Relaxed structures: Ia-3 Pr2O3(110) on Fd-3m Ge(110)

1 cell of Pr2O3(110) on 4 of Ge(110), with [1-11] along [1-1-1]; the film is strained by +0.9% and +0.9% in the plane and −0.8% along its normal. The learned potential PET-MAD placed the film on the substrate, for up to three pairs of terminations. DFT then relaxed up to 6 Å on each side of the interface, with the rest of the substrate held and the rest of the film rigid, and the same atoms of each slab alone.

The interface (88 Ge, 8 H, 60 O and 40 Pr atoms), relaxed in r2SCAN+rVV10:
196
Lattice="8.0016 5.658 0 -8.0016 5.658 0 0 0 56" pbc="T T F"
H 0.011 1.942 7.349
H -6 5.136 7.345
H -1.999 5.136 7.345
H 2.001 5.136 7.345
H 6.002 5.136 7.345
H -3.99 7.6 7.349
H 0.011 7.6 7.349
H 4.012 7.6 7.349
Ge -3.997 2.852 8.591
Ge 0.004 2.852 8.591
Ge 4.005 2.852 8.591
Ge -1.997 4.229 8.591
Ge 2.004 4.229 8.591
Ge 0.004 8.509 8.591
Ge -1.997 9.887 8.591
Ge 2.004 9.887 8.591
Ge 0.004 1.418 10.562
Ge -5.998 5.659 10.562
Ge -1.997 5.659 10.562
Ge 2.004 5.659 10.562
Ge 6.005 5.659 10.562
Ge -3.997 7.076 10.562
Ge 0.004 7.076 10.562
Ge 4.005 7.076 10.562
Ge -3.999 2.829 12.564
Ge 0.002 2.829 12.564
Ge -5.999 4.246 12.564
Ge -1.998 4.246 12.564
Ge 2.003 4.246 12.564
Ge 6.004 4.246 12.564
Ge -3.999 8.487 12.564
Ge 0.002 8.487 12.564
Ge 0 1.414 14.565
Ge -6.001 5.658 14.565
Ge -2 5.658 14.565
Ge 2 5.658 14.565
Ge 6.001 5.658 14.565
Ge -4.001 7.072 14.565
Ge 0 7.073 14.565
Ge 4.001 7.072 14.565
Ge -4.001 2.829 16.565
Ge 0 2.829 16.565
Ge 4.001 2.829 16.565
Ge -6.001 4.244 16.565
Ge -2 4.244 16.565
Ge 2 4.244 16.565
Ge 6.001 4.244 16.565
Ge 0 8.487 16.565
Ge 0 1.414 18.566
Ge -6.001 5.658 18.566
Ge -2 5.658 18.566
Ge 2 5.658 18.566
Ge 6.001 5.658 18.566
Ge -4.001 7.072 18.566
Ge 0 7.073 18.566
Ge 4.001 7.072 18.566
Ge -4.001 2.829 20.566
Ge 0 2.829 20.566
Ge 4.001 2.829 20.566
Ge -6.001 4.244 20.566
Ge -2 4.244 20.566
Ge 2 4.244 20.566
Ge 6.001 4.244 20.566
Ge 0 8.487 20.566
Ge 0 1.414 22.567
Ge -6.001 5.658 22.567
Ge -2 5.658 22.567
Ge 2 5.658 22.567
Ge 6.001 5.658 22.567
Ge -4.001 7.072 22.567
Ge 0 7.073 22.567
Ge 4.001 7.072 22.567
Ge 2.015 4.236 24.542
Ge -1.996 9.879 24.531
Ge 1.977 9.9 24.549
Ge 0.016 2.831 24.589
Ge -2.003 4.212 24.554
Ge -3.99 8.469 24.592
Ge -0.006 8.454 24.616
Ge 3.974 8.5 24.564
Ge 0.002 1.365 26.545
Ge 5.98 5.673 26.481
Ge 3.987 7.073 26.53
Ge -5.985 5.618 26.568
Ge -1.995 5.637 26.593
Ge 1.988 5.61 26.564
Ge -4.005 7.047 26.61
Ge 0.01 7.06 26.68
Ge -2.095 3.919 28.318
Ge 4.07 3.036 28.464
Ge -0.026 8.802 28.499
Ge 0.071 2.825 28.609
Ge 2.014 4.28 28.609
Ge 5.994 4.509 28.588
Ge -5.95 4.381 28.658
Ge 3.868 8.369 28.682
O 0.089 1.964 30.242
O -3.867 7.983 30.171
O -0.111 8.133 30.237
Pr 1.817 6.633 30.495
Pr -1.938 6.516 30.642
Pr 5.797 6.718 30.735
Pr -5.696 6.574 30.871
O -3.765 5.328 31.194
O 0.017 5.405 31.243
O 3.779 5.753 31.263
Pr 4.248 3.809 32.319
O -2.173 2.629 32.449
Pr 0.031 3.502 32.543
O 6.339 5.236 32.486
O 2.027 7.864 32.453
Pr 0.008 9.154 32.519
O -2.025 7.777 32.625
O 2.224 2.536 32.65
O -6.343 5.203 32.676
Pr -4.252 3.825 32.833
O 3.86 4.996 34.336
O 0.078 5.151 34.254
Pr 5.775 6.633 34.34
O -3.844 5.516 34.485
Pr 2.013 6.601 34.511
O -0.137 2.127 34.64
Pr -5.993 6.647 34.566
O 0.17 8.216 34.724
Pr -1.74 6.633 34.756
O 3.937 8.048 34.873
Pr 0.228 3.823 36.289
O -6.196 5.034 36.352
O 6.109 5.459 36.373
O 2.32 2.437 36.458
Pr -3.967 4.131 36.511
Pr 4.025 4.136 36.528
O -2.289 8.086 36.588
O -1.777 5.043 36.681
O 1.925 5.473 36.673
Pr -0.187 9.451 36.753
O 4.078 8.078 38.174
O -0.151 2.54 38.263
Pr -6.2 6.625 38.253
O 0.147 7.773 38.395
Pr -1.989 6.629 38.487
Pr 6.012 6.631 38.486
O -4.131 5.492 38.582
O 4.174 5.066 38.707
Pr 2.223 6.641 38.724
O -0.062 10.845 38.798
Pr -3.792 3.812 40.219
O 2.095 2.138 40.303
O -2.204 8.219 40.29
Pr -0.004 3.47 40.447
O -1.69 5.173 40.388
O 1.699 5.173 40.52
Pr -0.018 9.136 40.46
O -2.085 2.141 40.602
O 2.214 8.238 40.618
Pr 3.795 3.788 40.685
O 0.075 10.85 42.112
O -4.154 5.059 42.207
Pr -2.192 6.608 42.195
O 4.156 5.497 42.318
Pr -5.989 6.632 42.42
Pr 2.013 6.64 42.422
O -0.137 7.771 42.527
O 0.18 2.545 42.635
Pr 6.218 6.654 42.65
O -4.055 8.073 42.727
Pr 0.23 9.494 44.206
O 1.807 5.03 44.257
O -1.879 5.447 44.279
O 2.321 8.097 44.342
Pr -4 4.125 44.415
Pr 4.035 4.112 44.414
O -2.285 2.449 44.475
Pr -0.214 3.788 44.611
O 6.218 5.072 44.577
O -6.089 5.518 44.596
Pr 1.834 6.614 46.187
O -3.861 8.091 46.158
O -0.117 8.184 46.174
O 0.113 2.178 46.407
Pr -1.974 6.608 46.449
O 3.867 5.423 46.496
Pr 5.949 6.643 46.501
O -3.852 5.036 46.644
Pr -5.794 6.647 46.733
O -0.025 5.149 46.798
O 6.375 5.005 48.038
Pr 4.333 3.716 48.124
O 2.229 7.865 48.124
O -2.189 2.772 48.235
Pr 0.017 3.481 48.321
Pr 0.011 9.122 48.291
O 2.163 2.845 48.438
O -6.229 5.085 48.352
Pr -4.281 3.79 48.532
O -1.998 7.768 48.474

The strained slab of Ia-3 Pr2O3(110) alone (60 O and 40 Pr atoms), relaxed in r2SCAN+rVV10:
100
Lattice="8.0016 5.658 0 -8.0016 5.658 0 0 0 32" pbc="T T F"
O -3.884 8.127 6.936
O -0.109 8.295 7
Pr 1.648 6.764 7.083
O 0.148 1.875 7.191
O 3.814 5.826 7.298
Pr -2.026 6.809 7.295
Pr 5.996 6.768 7.316
O -3.765 5.237 7.523
Pr -5.665 6.771 7.463
O 0.019 5.385 7.628
Pr 4.195 3.97 8.736
O -2.228 2.629 8.935
Pr 0.019 3.515 9.036
O 6.289 5.314 9.002
O 2.058 7.88 8.996
Pr 0.009 9.257 9.115
O -6.291 5.266 9.242
O 2.247 2.64 9.253
O -2.093 7.934 9.29
Pr -4.25 3.935 9.356
O 0.07 5.248 10.789
O 3.835 5.134 10.872
Pr 5.741 6.715 10.906
O -3.838 5.592 11.014
Pr -5.995 6.737 11.12
Pr 1.995 6.689 11.11
O -0.158 2.202 11.185
Pr -1.745 6.724 11.328
O 0.179 8.29 11.316
O 3.947 8.151 11.421
Pr 0.213 3.906 12.842
O -6.21 5.117 12.905
O 6.094 5.543 12.925
O 2.305 2.52 13.011
Pr -3.982 4.215 13.064
Pr 4.01 4.219 13.08
O -2.304 8.17 13.141
O -1.792 5.126 13.234
O 1.91 5.557 13.226
Pr -0.201 9.535 13.305
O 4.063 8.161 14.726
O -0.166 2.624 14.816
Pr -6.215 6.709 14.806
O 0.132 7.856 14.948
Pr -2.004 6.713 15.04
Pr 5.997 6.715 15.039
O -4.146 5.576 15.135
O 4.159 5.149 15.26
Pr 2.208 6.725 15.277
O -0.077 10.929 15.351
Pr -3.807 3.895 16.772
O -2.218 8.303 16.843
O 2.08 2.222 16.856
O -1.705 5.256 16.94
Pr -0.019 3.553 17
Pr -0.033 9.22 17.013
O 1.684 5.256 17.073
O -2.1 2.224 17.155
Pr 3.78 3.872 17.238
O 2.199 8.322 17.171
Pr -2.207 6.692 18.747
O 0.06 10.933 18.665
O -4.169 5.143 18.76
O 4.141 5.581 18.871
Pr -6.004 6.716 18.973
Pr 1.998 6.724 18.975
O -0.152 7.854 19.08
O 0.165 2.628 19.187
Pr 6.203 6.738 19.203
O -4.069 8.156 19.28
O 1.793 5.114 20.81
O -1.894 5.531 20.832
Pr 0.215 9.578 20.759
O 2.306 8.18 20.895
O -2.3 2.532 21.028
Pr -4.014 4.209 20.968
Pr 4.02 4.195 20.966
O 6.203 5.155 21.13
O -6.104 5.601 21.149
Pr -0.229 3.871 21.164
Pr 1.819 6.697 22.74
O -3.876 8.175 22.711
O -0.132 8.268 22.727
O 0.098 2.261 22.96
O 3.852 5.507 23.049
Pr -1.988 6.692 23.001
Pr 5.934 6.727 23.054
O -3.867 5.12 23.197
Pr -5.809 6.731 23.286
O -0.039 5.233 23.351
O 6.361 5.089 24.591
Pr 4.318 3.799 24.677
O 2.214 7.949 24.677
O -2.204 2.856 24.788
Pr -0.004 9.206 24.844
Pr 0.002 3.564 24.874
O -6.244 5.168 24.905
O 2.148 2.929 24.991
O -2.012 7.851 25.027
Pr -4.296 3.873 25.084

The interface (88 Ge, 8 H, 60 O and 40 Pr atoms), relaxed in r2SCAN+rVV10:
196
Lattice="8.0016 5.658 0 -8.0016 5.658 0 0 0 56" pbc="T T F"
H 0.011 1.942 7.321
H -6 5.136 7.317
H -1.999 5.136 7.317
H 2.001 5.136 7.317
H 6.002 5.136 7.317
H -3.99 7.6 7.321
H 0.011 7.6 7.321
H 4.012 7.6 7.321
Ge -3.997 2.852 8.563
Ge 0.004 2.852 8.563
Ge 4.005 2.852 8.563
Ge -1.997 4.229 8.563
Ge 2.004 4.229 8.563
Ge 0.004 8.509 8.563
Ge -1.997 9.887 8.563
Ge 2.004 9.887 8.563
Ge 0.004 1.418 10.534
Ge -5.998 5.659 10.534
Ge -1.997 5.659 10.534
Ge 2.004 5.659 10.534
Ge 6.005 5.659 10.534
Ge -3.997 7.076 10.534
Ge 0.004 7.076 10.534
Ge 4.005 7.076 10.534
Ge -3.999 2.829 12.537
Ge 0.002 2.829 12.537
Ge -5.999 4.246 12.536
Ge -1.998 4.246 12.536
Ge 2.003 4.246 12.536
Ge 6.004 4.246 12.536
Ge -3.999 8.487 12.537
Ge 0.002 8.487 12.537
Ge 0 1.414 14.537
Ge -6.001 5.658 14.537
Ge -2 5.658 14.537
Ge 2 5.658 14.537
Ge 6.001 5.658 14.537
Ge -4.001 7.072 14.537
Ge 0 7.073 14.537
Ge 4.001 7.072 14.537
Ge -4.001 2.829 16.538
Ge 0 2.829 16.538
Ge 4.001 2.829 16.538
Ge -6.001 4.244 16.538
Ge -2 4.244 16.538
Ge 2 4.244 16.538
Ge 6.001 4.244 16.538
Ge 0 8.487 16.538
Ge 0 1.414 18.538
Ge -6.001 5.658 18.538
Ge -2 5.658 18.538
Ge 2 5.658 18.538
Ge 6.001 5.658 18.538
Ge -4.001 7.072 18.538
Ge 0 7.073 18.538
Ge 4.001 7.072 18.538
Ge -4.001 2.829 20.538
Ge 0 2.829 20.538
Ge 4.001 2.829 20.538
Ge -6.001 4.244 20.538
Ge -2 4.244 20.538
Ge 2 4.244 20.538
Ge 6.001 4.244 20.538
Ge 0 8.487 20.538
Ge 0 1.414 22.539
Ge -6.001 5.658 22.539
Ge -2 5.658 22.539
Ge 2 5.658 22.539
Ge 6.001 5.658 22.539
Ge -4.001 7.072 22.539
Ge 0 7.073 22.539
Ge 4.001 7.072 22.539
Ge 0.003 2.839 24.504
Ge 4.004 2.841 24.514
Ge -4.002 2.86 24.493
Ge 0.003 8.48 24.535
Ge -1.994 9.898 24.543
Ge -6.005 4.247 24.556
Ge -1.986 4.256 24.582
Ge 1.99 4.255 24.569
Ge 3.967 7.092 26.44
Ge 0.014 1.408 26.459
Ge 5.977 5.719 26.501
Ge -3.962 7.047 26.469
Ge -1.964 5.647 26.649
Ge -5.98 5.667 26.573
Ge 1.976 5.689 26.587
Ge -0.013 7.152 26.589
Ge 2.035 3.984 28.42
Ge -2.052 9.844 28.413
Ge -1.993 3.887 28.494
Ge -3.946 8.341 28.509
Ge 3.981 8.253 28.547
Ge 2.045 9.742 28.497
Ge 0.059 2.583 28.57
Ge -0.041 8.451 28.693
O 5.811 5.025 30.131
O 2.063 4.58 30.194
O -2.052 4.437 30.306
O -5.889 4.902 30.279
Pr -0.022 5.896 30.438
Pr -3.747 6.097 30.442
Pr -0.034 0.208 30.501
Pr 3.689 6.227 30.781
O 1.65 7.15 31.242
O -1.803 6.989 31.328
O 0.007 1.852 32.105
O -4.407 7.341 32.218
Pr -2.253 8.993 32.185
Pr 1.93 3.358 32.384
O 4.14 7.953 32.367
Pr 1.97 9.005 32.41
O -0.19 10.21 32.478
Pr -1.784 3.367 32.629
O 0.114 4.847 32.657
O 3.881 4.809 32.715
Pr 0.192 0.567 34.184
O 1.729 7.489 34.27
O -2.014 7.957 34.266
O -5.753 4.865 34.353
O -2.391 4.857 34.422
Pr -4.077 6.56 34.43
Pr 3.93 6.575 34.405
O -1.834 1.828 34.54
O 1.813 2.271 34.535
Pr -0.326 6.249 34.555
O 3.98 4.865 36.054
Pr 1.705 9.071 36.134
O -0.248 10.644 36.144
O 0.049 4.561 36.276
Pr -2.086 3.417 36.368
Pr -2.087 9.077 36.367
O 3.773 7.938 36.463
Pr 2.125 3.429 36.605
O -3.925 7.511 36.588
O -0.159 7.633 36.679
Pr 4.112 6.257 38.1
O -6.004 4.584 38.183
O -2.301 5.007 38.17
Pr -0.101 0.257 38.328
O -1.787 1.96 38.268
Pr -0.115 5.924 38.34
O 1.602 1.96 38.401
O 5.819 4.586 38.483
O 2.117 5.026 38.498
Pr -4.304 6.234 38.566
O -0.022 7.637 39.993
Pr -2.29 3.396 40.075
O 3.75 7.505 40.088
O -3.943 7.943 40.199
Pr 1.916 3.428 40.303
Pr 1.915 9.078 40.301
O -0.234 4.558 40.408
Pr -1.88 9.1 40.53
O 0.082 10.648 40.515
O -4.152 4.861 40.608
Pr 0.131 6.268 42.039
O 1.709 1.821 42.102
O -1.99 2.247 42.122
O 2.223 4.882 42.207
O 5.615 4.874 42.338
Pr -4.064 6.577 42.261
Pr 3.927 6.581 42.277
O -1.874 7.488 42.431
O 1.828 7.919 42.423
Pr -0.284 0.581 42.502
O -4.03 4.867 43.968
Pr 1.695 3.436 44.051
O -0.234 5.003 44.051
O 0.065 10.226 44.212
Pr -2.065 3.421 44.258
O -4.225 7.951 44.335
Pr -2.09 9.1 44.267
O 4.085 7.512 44.504
Pr 2.155 9.086 44.468
O -0.143 1.956 44.561
Pr -3.867 6.299 46.041
O 2.02 4.632 46.123
O 5.702 4.981 46.161
O -1.812 7.644 46.163
Pr -0.07 5.999 46.26
Pr -0.102 0.286 46.354
O -2.124 4.591 46.394
O 1.659 7.701 46.444
O -5.867 4.973 46.475
Pr 3.767 6.345 46.647
O -0.138 2.109 47.816
O -4.316 7.598 47.887
Pr -2.383 9.108 47.981
O 4.088 8.229 48.147
Pr 1.946 3.51 48.154
Pr 1.922 9.151 48.166
O -0.183 9.915 48.226
Pr -1.764 3.528 48.373
O 3.832 4.823 48.426
O 0.025 5.004 48.362

The strained slab of Ia-3 Pr2O3(110) alone (60 O and 40 Pr atoms), relaxed in r2SCAN+rVV10:
100
Lattice="8.0016 5.658 0 -8.0016 5.658 0 0 0 32" pbc="T T F"
O 1.902 4.382 7.001
Pr -3.763 6.046 7.025
O 5.724 5.101 7.077
O -1.828 7.356 7.144
Pr -0.08 5.713 7.249
Pr -0.092 0.073 7.269
O -5.875 5.02 7.301
O -2.27 4.479 7.388
Pr 3.571 5.982 7.428
O 1.544 7.274 7.476
O -0.041 1.788 8.716
Pr -2.309 8.937 8.73
O -4.24 7.327 8.847
Pr 1.894 3.233 9.039
O 4.075 7.747 8.996
Pr 1.988 8.93 8.979
O -0.204 10.09 9.128
Pr -1.88 3.231 9.335
O 3.764 4.711 9.36
O 0.069 4.796 9.352
Pr 0.178 0.42 10.858
O 1.699 7.343 10.898
O -1.991 7.815 10.868
O -5.76 4.736 11.011
O -2.425 4.727 11.12
Pr -4.081 6.446 11.068
Pr 3.895 6.438 11.06
O -1.86 1.649 11.238
O 1.794 2.099 11.209
Pr -0.333 6.133 11.285
O 3.975 4.719 12.71
Pr 1.7 8.925 12.79
O -0.253 10.498 12.799
O 0.044 4.415 12.931
Pr -2.091 3.271 13.024
Pr -2.092 8.931 13.022
O 3.768 7.792 13.119
O -3.93 7.365 13.244
Pr 2.12 3.283 13.261
O -0.164 7.487 13.335
O -6.009 4.438 14.839
O -2.306 4.861 14.826
Pr 4.107 6.111 14.756
O -1.792 1.815 14.924
Pr -0.106 0.111 14.983
Pr -0.12 5.778 14.996
O 1.597 1.815 15.056
O 5.814 4.44 15.139
O 2.112 4.88 15.154
Pr -4.309 6.088 15.221
O -0.027 7.491 16.649
Pr -2.295 3.25 16.731
O 3.745 7.359 16.744
O -3.948 7.797 16.854
Pr 1.911 3.282 16.959
Pr 1.91 8.932 16.956
O -0.239 4.412 17.064
Pr -1.885 8.954 17.186
O 0.077 10.502 17.171
O -4.157 4.715 17.264
Pr 0.126 6.122 18.695
O 1.704 1.675 18.758
O -1.995 2.101 18.778
O 2.218 4.736 18.863
Pr -4.069 6.431 18.917
Pr 3.922 6.435 18.933
O 5.61 4.728 18.994
O -1.879 7.342 19.087
O 1.823 7.773 19.079
Pr -0.289 0.435 19.158
O -4.035 4.721 20.623
Pr 1.69 3.29 20.707
O -0.239 4.857 20.707
Pr -2.07 3.275 20.914
Pr -2.095 8.954 20.923
O 0.06 10.08 20.868
O -4.23 7.805 20.99
Pr 2.15 8.941 21.124
O -0.148 1.81 21.217
O 4.08 7.366 21.159
Pr -3.872 6.153 22.697
O 2.015 4.486 22.779
O 5.697 4.835 22.817
O -1.817 7.498 22.819
Pr -0.075 5.853 22.915
Pr -0.107 0.141 23.009
O -2.129 4.445 23.05
O -5.872 4.827 23.131
O 1.654 7.556 23.099
Pr 3.762 6.199 23.303
O -0.144 1.963 24.472
O -4.321 7.452 24.543
Pr -2.388 8.963 24.637
Pr 1.941 3.365 24.81
O 4.083 8.083 24.803
Pr 1.917 9.005 24.822
O -0.188 9.769 24.882
Pr -1.769 3.382 25.029
O 0.02 4.858 25.018
O 3.827 4.677 25.081
